Relaxed structures from a DFT study of Ir(CH2CHCH2)2(CH2CHCH) adsorbed on Al/Ir-terminated IrAl(110)

They can include metastable forms and reference structures, such as a clean host or a free molecule. Learned potentials proposed many of the starting structures, and made any amorphous part.

A slab (Al56C9H14Ir57), relaxed in rev-vdW-DF2 with the first 56 atoms held:
136
Lattice="14.7277 0 0 -4.9092 12.1497 0 0 0 25" pbc="T T F"
Al 3.682 0 6
Al 11.046 0 6
Ir 1.227 0.868 6
Ir 8.591 0.868 6
Al 6.137 1.736 6
Al 13.5 1.736 6
Ir 3.682 2.603 6
Ir 11.046 2.603 6
Al 1.227 3.471 6
Al 8.591 3.471 6
Ir -1.227 4.339 6
Ir 6.137 4.339 6
Al 3.682 5.207 6
Al 11.046 5.207 6
Ir 1.227 6.075 6
Ir 8.591 6.075 6
Al -1.227 6.943 6
Al 6.137 6.943 6
Ir 3.682 7.811 6
Ir 11.046 7.811 6
Al 1.227 8.678 6
Al 8.591 8.678 6
Ir -1.227 9.546 6
Ir 6.137 9.546 6
Al -3.682 10.414 6
Al 3.682 10.414 6
Ir 1.227 11.282 6
Ir 8.591 11.282 6
Al 0 0 8.126
Al 7.364 0 8.126
Ir 4.909 0.868 8.126
Ir 12.273 0.868 8.126
Al 2.455 1.736 8.126
Al 9.819 1.736 8.126
Ir 0 2.603 8.126
Ir 7.364 2.603 8.126
Al 4.909 3.471 8.126
Al 12.273 3.471 8.126
Ir 2.455 4.339 8.126
Ir 9.819 4.339 8.126
Al 0 5.207 8.126
Al 7.364 5.207 8.126
Ir -2.455 6.075 8.126
Ir 4.909 6.075 8.126
Al 2.455 6.943 8.126
Al 9.819 6.943 8.126
Ir 0 7.811 8.126
Ir 7.364 7.811 8.126
Al -2.455 8.678 8.126
Al 4.909 8.678 8.126
Ir 2.455 9.546 8.126
Ir 9.819 9.546 8.126
Al 0 10.414 8.126
Al 7.364 10.414 8.126
Ir -2.455 11.282 8.126
Ir 4.909 11.282 8.126
Ir 1.244 0.869 10.229
Ir 8.589 0.867 10.187
Ir 3.684 2.606 10.189
Ir 11.06 2.579 10.216
Ir -1.193 4.307 10.216
Ir 6.13 4.34 10.196
Ir 1.235 6.066 10.197
Ir 8.561 6.106 10.207
Ir 3.682 7.81 10.192
Ir 11.033 7.822 10.204
Ir 6.143 9.532 10.201
Ir -1.246 9.58 10.219
Al 3.674 10.412 10.249
Ir 1.23 11.284 10.192
Ir 8.569 11.304 10.216
Al 3.695 0.006 10.282
Al 6.149 1.745 10.254
Al 13.497 1.736 10.305
Al 1.234 3.481 10.292
Al 8.587 3.48 10.251
Al 3.68 5.206 10.256
Al 11.04 5.208 10.261
Al -1.227 6.936 10.255
Al 6.133 6.938 10.297
Al 1.226 8.671 10.261
Al 8.584 8.675 10.293
Al -3.682 10.409 10.286
Al 6.125 12.145 10.29
Al 0.127 0.014 12.342
Ir 4.961 0.898 12.261
Ir 7.371 2.609 12.274
Ir 9.8 4.314 12.254
Ir 2.479 4.354 12.288
Ir -2.439 6.061 12.265
Ir 4.873 6.052 12.276
Ir -0.004 7.799 12.261
Ir 2.461 9.54 12.273
Ir 9.825 9.526 12.289
Ir 4.861 11.24 12.265
Ir 12.281 0.842 12.396
Al 9.79 1.712 12.414
Al 2.513 1.793 12.394
Al 12.232 3.493 12.438
Ir 7.391 7.781 12.399
Al -2.457 8.631 12.422
Al 7.283 10.346 12.419
Al 0.056 10.391 12.425
Ir -2.395 11.277 12.433
Al 7.368 0.003 12.525
Ir -0.074 2.585 12.456
Al 4.941 3.477 12.538
Al 0.015 5.21 12.508
Al 7.349 5.189 12.505
Al 9.829 6.898 12.472
Al 2.439 6.955 12.521
Al 4.888 8.64 12.453
Ir 8.61 11.365 14.257
C 12.003 1.623 14.409
C -0.231 1.889 14.365
H 11.751 2.713 14.485
C 7.101 8.488 14.483
C -1.757 10.874 14.494
C -2.946 11.681 14.561
H 6.116 8.937 14.706
H 2.136 0.585 14.81
H -1.822 9.84 14.848
H -0.811 11.359 14.763
H 11.193 1.115 14.954
C 13.347 1.378 15.015
H 0.654 1.928 15.015
H 7.127 7.518 15.007
H 9.144 8.83 15.103
C 8.185 9.362 15.058
C -4.188 11.102 15.165
H 10.674 10.018 15.296
H 13.402 1.304 16.113
C 7.984 10.373 16.059
H -4.325 11.57 16.154
H 6.959 10.685 16.298
H 8.687 10.452 16.892

A slab (Al56C9H14Ir57), relaxed in rev-vdW-DF2 with the first 56 atoms held:
136
Lattice="14.7277 0 0 -4.9092 12.1497 0 0 0 25" pbc="T T F"
Al 3.682 0 6
Al 11.046 0 6
Ir 1.227 0.868 6
Ir 8.591 0.868 6
Al 6.137 1.736 6
Al 13.5 1.736 6
Ir 3.682 2.603 6
Ir 11.046 2.603 6
Al 1.227 3.471 6
Al 8.591 3.471 6
Ir -1.227 4.339 6
Ir 6.137 4.339 6
Al 3.682 5.207 6
Al 11.046 5.207 6
Ir 1.227 6.075 6
Ir 8.591 6.075 6
Al -1.227 6.943 6
Al 6.137 6.943 6
Ir 3.682 7.811 6
Ir 11.046 7.811 6
Al 1.227 8.678 6
Al 8.591 8.678 6
Ir -1.227 9.546 6
Ir 6.137 9.546 6
Al -3.682 10.414 6
Al 3.682 10.414 6
Ir 1.227 11.282 6
Ir 8.591 11.282 6
Al 0 0 8.126
Al 7.364 0 8.126
Ir 4.909 0.868 8.126
Ir 12.273 0.868 8.126
Al 2.455 1.736 8.126
Al 9.819 1.736 8.126
Ir 0 2.603 8.126
Ir 7.364 2.603 8.126
Al 4.909 3.471 8.126
Al 12.273 3.471 8.126
Ir 2.455 4.339 8.126
Ir 9.819 4.339 8.126
Al 0 5.207 8.126
Al 7.364 5.207 8.126
Ir -2.455 6.075 8.126
Ir 4.909 6.075 8.126
Al 2.455 6.943 8.126
Al 9.819 6.943 8.126
Ir 0 7.811 8.126
Ir 7.364 7.811 8.126
Al -2.455 8.678 8.126
Al 4.909 8.678 8.126
Ir 2.455 9.546 8.126
Ir 9.819 9.546 8.126
Al 0 10.414 8.126
Al 7.364 10.414 8.126
Ir -2.455 11.282 8.126
Ir 4.909 11.282 8.126
Ir 1.247 0.86 10.192
Ir 8.597 0.865 10.19
Ir 3.688 2.6 10.192
Ir 11.074 2.565 10.232
Al 1.233 3.481 10.247
Ir -1.223 4.334 10.187
Ir 6.14 4.334 10.191
Al 3.673 5.198 10.249
Ir 1.229 6.078 10.192
Ir 8.553 6.122 10.235
Ir 3.681 7.808 10.191
Ir 11.017 7.846 10.219
Ir 6.148 9.511 10.221
Ir -1.244 9.58 10.202
Al 3.668 10.412 10.246
Ir 1.23 11.281 10.195
Ir 8.589 11.268 10.242
Al 3.699 0.007 10.278
Al 6.145 1.732 10.257
Al 13.501 1.723 10.318
Al 8.597 3.471 10.261
Al 11.046 5.215 10.256
Al -1.233 6.948 10.262
Al 6.126 6.934 10.278
Al 1.22 8.681 10.26
Al 8.57 8.669 10.311
Al -3.668 10.424 10.29
Al 6.151 12.146 10.304
Ir 4.881 6.03 12.245
Ir 4.942 0.88 12.271
Ir 7.365 2.582 12.273
Ir 0.07 2.653 12.268
Ir 2.457 4.341 12.27
Ir 9.842 4.318 12.255
Ir -2.447 6.071 12.268
Ir 0.011 7.806 12.266
Ir 2.449 9.54 12.275
Ir 4.849 11.258 12.261
Al 0.104 0.086 12.361
Al 9.796 1.722 12.427
Al 12.307 3.489 12.412
Al 7.381 5.127 12.441
Al 9.85 6.906 12.444
Al 4.845 8.662 12.409
Ir 9.873 9.546 12.387
Al 7.278 10.351 12.395
Ir -2.411 11.261 12.376
Ir 12.295 0.83 12.484
Al 2.503 1.753 12.469
Al 4.909 3.455 12.514
Al 0.014 5.231 12.527
Al 2.442 6.934 12.512
Al -2.413 8.646 12.473
Al 0.026 10.406 12.483
Al 2.443 12.135 12.533
Ir 7.317 7.726 12.554
Ir 8.69 11.193 14.31
C 10.194 9.617 14.414
C 11.87 1.595 14.492
C -2.819 11.561 14.495
C 6.36 7.499 14.564
H 10.844 1.963 14.662
H 1.969 0.46 14.823
H 12.562 2.41 14.761
H 6.265 6.442 14.824
H 5.446 8.066 14.777
C 7.6 8.168 14.765
H -1.887 11.225 14.987
H 8.44 7.533 15.06
H 9.918 8.776 15.053
C -3.923 10.713 15.059
C 12.139 0.386 15.296
C 7.609 9.562 15.287
H 6.578 9.942 15.33
H 6.343 11.934 15.521
C 13.305 0.214 16.089
H 14.036 1.029 16.134
H -3.935 10.684 16.161
H 8.053 9.566 16.295
H 8.358 11.729 16.978

A slab (Al56C9H14Ir57), relaxed in rev-vdW-DF2 with the first 56 atoms held:
136
Lattice="14.7277 0 0 -4.9092 12.1497 0 0 0 25" pbc="T T F"
Al 3.682 0 6
Al 11.046 0 6
Ir 1.227 0.868 6
Ir 8.591 0.868 6
Al 6.137 1.736 6
Al 13.5 1.736 6
Ir 3.682 2.603 6
Ir 11.046 2.603 6
Al 1.227 3.471 6
Al 8.591 3.471 6
Ir -1.227 4.339 6
Ir 6.137 4.339 6
Al 3.682 5.207 6
Al 11.046 5.207 6
Ir 1.227 6.075 6
Ir 8.591 6.075 6
Al -1.227 6.943 6
Al 6.137 6.943 6
Ir 3.682 7.811 6
Ir 11.046 7.811 6
Al 1.227 8.678 6
Al 8.591 8.678 6
Ir -1.227 9.546 6
Ir 6.137 9.546 6
Al -3.682 10.414 6
Al 3.682 10.414 6
Ir 1.227 11.282 6
Ir 8.591 11.282 6
Al 0 0 8.126
Al 7.364 0 8.126
Ir 4.909 0.868 8.126
Ir 12.273 0.868 8.126
Al 2.455 1.736 8.126
Al 9.819 1.736 8.126
Ir 0 2.603 8.126
Ir 7.364 2.603 8.126
Al 4.909 3.471 8.126
Al 12.273 3.471 8.126
Ir 2.455 4.339 8.126
Ir 9.819 4.339 8.126
Al 0 5.207 8.126
Al 7.364 5.207 8.126
Ir -2.455 6.075 8.126
Ir 4.909 6.075 8.126
Al 2.455 6.943 8.126
Al 9.819 6.943 8.126
Ir 0 7.811 8.126
Ir 7.364 7.811 8.126
Al -2.455 8.678 8.126
Al 4.909 8.678 8.126
Ir 2.455 9.546 8.126
Ir 9.819 9.546 8.126
Al 0 10.414 8.126
Al 7.364 10.414 8.126
Ir -2.455 11.282 8.126
Ir 4.909 11.282 8.126
Ir 1.229 0.873 10.2
Ir 8.591 0.868 10.184
Al 6.122 1.722 10.242
Ir 3.678 2.61 10.193
Ir 11.021 2.654 10.229
Ir -1.225 4.343 10.195
Ir 6.123 4.353 10.217
Ir 1.227 6.077 10.197
Ir 8.578 6.059 10.237
Ir 3.684 7.786 10.21
Ir 11.033 7.845 10.216
Ir 6.155 9.528 10.199
Ir -1.235 9.552 10.197
Ir 1.223 11.279 10.19
Ir 8.623 11.256 10.22
Al 3.68 0.004 10.264
Al 11.047 0.011 10.256
Al 13.502 1.742 10.258
Al 1.23 3.48 10.268
Al 8.585 3.467 10.292
Al 3.683 5.212 10.283
Al 11.044 5.212 10.296
Al -1.219 6.947 10.252
Al 6.119 6.937 10.264
Al 1.221 8.676 10.264
Al 8.611 8.688 10.263
Al -3.679 10.428 10.307
Al 3.679 10.413 10.258
Ir 7.306 2.541 12.247
Ir 4.903 0.862 12.275
Ir 12.278 0.904 12.259
Ir 0.01 2.62 12.276
Ir 2.471 4.357 12.28
Ir -2.417 6.116 12.268
Al 9.853 6.917 12.332
Ir -0.003 7.81 12.277
Ir 7.37 7.856 12.324
Ir 2.427 9.554 12.264
Ir -2.434 11.313 12.29
Ir 4.893 11.278 12.264
Al 9.8 1.691 12.414
Al 12.302 3.493 12.449
Ir 4.954 6.167 12.373
Al 7.31 10.5 12.388
Al 0.009 0.034 12.48
Al 2.467 1.759 12.517
Al 4.884 3.463 12.461
Ir 9.775 4.337 12.496
Al 7.342 5.144 12.468
Al 0.016 5.217 12.52
Al 2.45 6.951 12.516
Al -2.423 8.712 12.46
Al 4.844 8.728 12.46
Ir 9.768 9.542 12.453
Al 0.003 10.422 12.53
Al 2.431 12.122 12.53
C 7.462 8.56 14.332
Ir 6.66 6.621 14.528
C 10.083 8.87 14.522
C 8.724 9.326 14.525
C 10.271 4.026 14.606
C 8.899 4.464 14.572
H 8.165 3.651 14.669
H 10.31 7.809 14.662
H 6.642 9.206 14.705
H 10.478 2.99 14.896
H 11.021 4.736 14.968
H 10.805 9.51 15.037
H 8.574 10.307 14.994
H 4.908 4.254 15.14
C 8.455 5.73 15.25
H 9.244 6.494 15.224
C 5.644 4.885 15.64
H 4.238 6.53 15.832
H 6.452 4.351 16.142
C 5.241 6.165 16.077
H 8.291 5.477 16.311
C 6.229 7.048 16.621
H 5.928 8.076 16.839
H 7.008 6.657 17.278

A slab (Al56C9H14Ir57), relaxed in rev-vdW-DF2 with the first 56 atoms held:
136
Lattice="14.7277 0 0 -4.9092 12.1497 0 0 0 25" pbc="T T F"
Al 3.682 0 6
Al 11.046 0 6
Ir 1.227 0.868 6
Ir 8.591 0.868 6
Al 6.137 1.736 6
Al 13.5 1.736 6
Ir 3.682 2.603 6
Ir 11.046 2.603 6
Al 1.227 3.471 6
Al 8.591 3.471 6
Ir -1.227 4.339 6
Ir 6.137 4.339 6
Al 3.682 5.207 6
Al 11.046 5.207 6
Ir 1.227 6.075 6
Ir 8.591 6.075 6
Al -1.227 6.943 6
Al 6.137 6.943 6
Ir 3.682 7.811 6
Ir 11.046 7.811 6
Al 1.227 8.678 6
Al 8.591 8.678 6
Ir -1.227 9.546 6
Ir 6.137 9.546 6
Al -3.682 10.414 6
Al 3.682 10.414 6
Ir 1.227 11.282 6
Ir 8.591 11.282 6
Al 0 0 8.126
Al 7.364 0 8.126
Ir 4.909 0.868 8.126
Ir 12.273 0.868 8.126
Al 2.455 1.736 8.126
Al 9.819 1.736 8.126
Ir 0 2.603 8.126
Ir 7.364 2.603 8.126
Al 4.909 3.471 8.126
Al 12.273 3.471 8.126
Ir 2.455 4.339 8.126
Ir 9.819 4.339 8.126
Al 0 5.207 8.126
Al 7.364 5.207 8.126
Ir -2.455 6.075 8.126
Ir 4.909 6.075 8.126
Al 2.455 6.943 8.126
Al 9.819 6.943 8.126
Ir 0 7.811 8.126
Ir 7.364 7.811 8.126
Al -2.455 8.678 8.126
Al 4.909 8.678 8.126
Ir 2.455 9.546 8.126
Ir 9.819 9.546 8.126
Al 0 10.414 8.126
Al 7.364 10.414 8.126
Ir -2.455 11.282 8.126
Ir 4.909 11.282 8.126
Ir 1.194 0.898 10.211
Ir 8.59 0.871 10.194
Ir 3.664 2.628 10.21
Ir 11.04 2.596 10.182
Ir -1.221 4.332 10.212
Ir 6.139 4.338 10.187
Al 11.028 5.205 10.239
Ir 1.215 6.1 10.218
Ir 8.591 6.079 10.193
Al 6.15 6.95 10.242
Ir 3.661 7.845 10.226
Ir 11.048 7.818 10.195
Ir -1.198 9.498 10.231
Ir 6.134 9.549 10.193
Ir 1.243 11.256 10.214
Ir 8.591 11.279 10.195
Al 6.135 12.146 10.244
Al 3.671 0.008 10.263
Al 6.131 1.74 10.259
Al 13.492 1.725 10.29
Al 1.223 3.47 10.305
Al 8.586 3.475 10.261
Al 3.688 5.216 10.278
Al -1.237 6.93 10.274
Al 1.238 8.675 10.31
Al 8.595 8.681 10.271
Al -3.677 10.42 10.258
Al 3.685 10.432 10.28
Ir 12.207 6.069 12.244
Ir 12.226 0.824 12.268
Ir 4.908 0.896 12.267
Ir 7.37 2.618 12.27
Ir 2.471 4.342 12.304
Ir 9.813 4.344 12.265
Ir 4.994 6.101 12.25
Ir 7.371 7.808 12.273
Ir 9.833 9.558 12.273
Ir -2.471 11.273 12.266
Ir 4.935 11.31 12.266
Ir -0.022 2.577 12.396
Al 12.212 3.412 12.383
Al -0.018 5.167 12.406
Ir 0.043 7.803 12.416
Al 4.951 8.711 12.435
Ir 2.421 9.62 12.429
Al -0.052 10.484 12.41
Al 7.374 0.059 12.469
Al 2.448 1.716 12.456
Al 9.803 1.756 12.529
Al 4.942 3.499 12.458
Al 7.395 5.208 12.542
Al 2.613 6.953 12.473
Al 9.79 6.955 12.522
Al -2.452 8.67 12.494
Al 7.38 10.39 12.52
Al 9.799 12.143 12.51
H -1.487 5.137 14.19
Ir 1.279 6.08 14.425
C 0.525 8.073 14.447
C -0.39 3.246 14.469
C 1.41 9.261 14.503
C 2.84 9.297 14.544
C -0.598 4.714 14.727
H 3.096 3.803 14.832
H 3.382 8.376 14.759
H 13.466 2.692 14.861
H 0.908 10.173 14.866
H 0.502 2.878 14.992
H 3.308 10.189 14.969
H 4.034 6.121 15.126
H -0.343 8.209 15.11
C 2.533 4.53 15.42
C 3.103 5.825 15.619
C -0.302 5.468 15.884
H -0.941 6.322 16.126
H 1.943 4.086 16.225
C 2.317 6.734 16.36
H 2.63 7.769 16.471
H 0.144 4.97 16.749
H 1.677 6.365 17.16
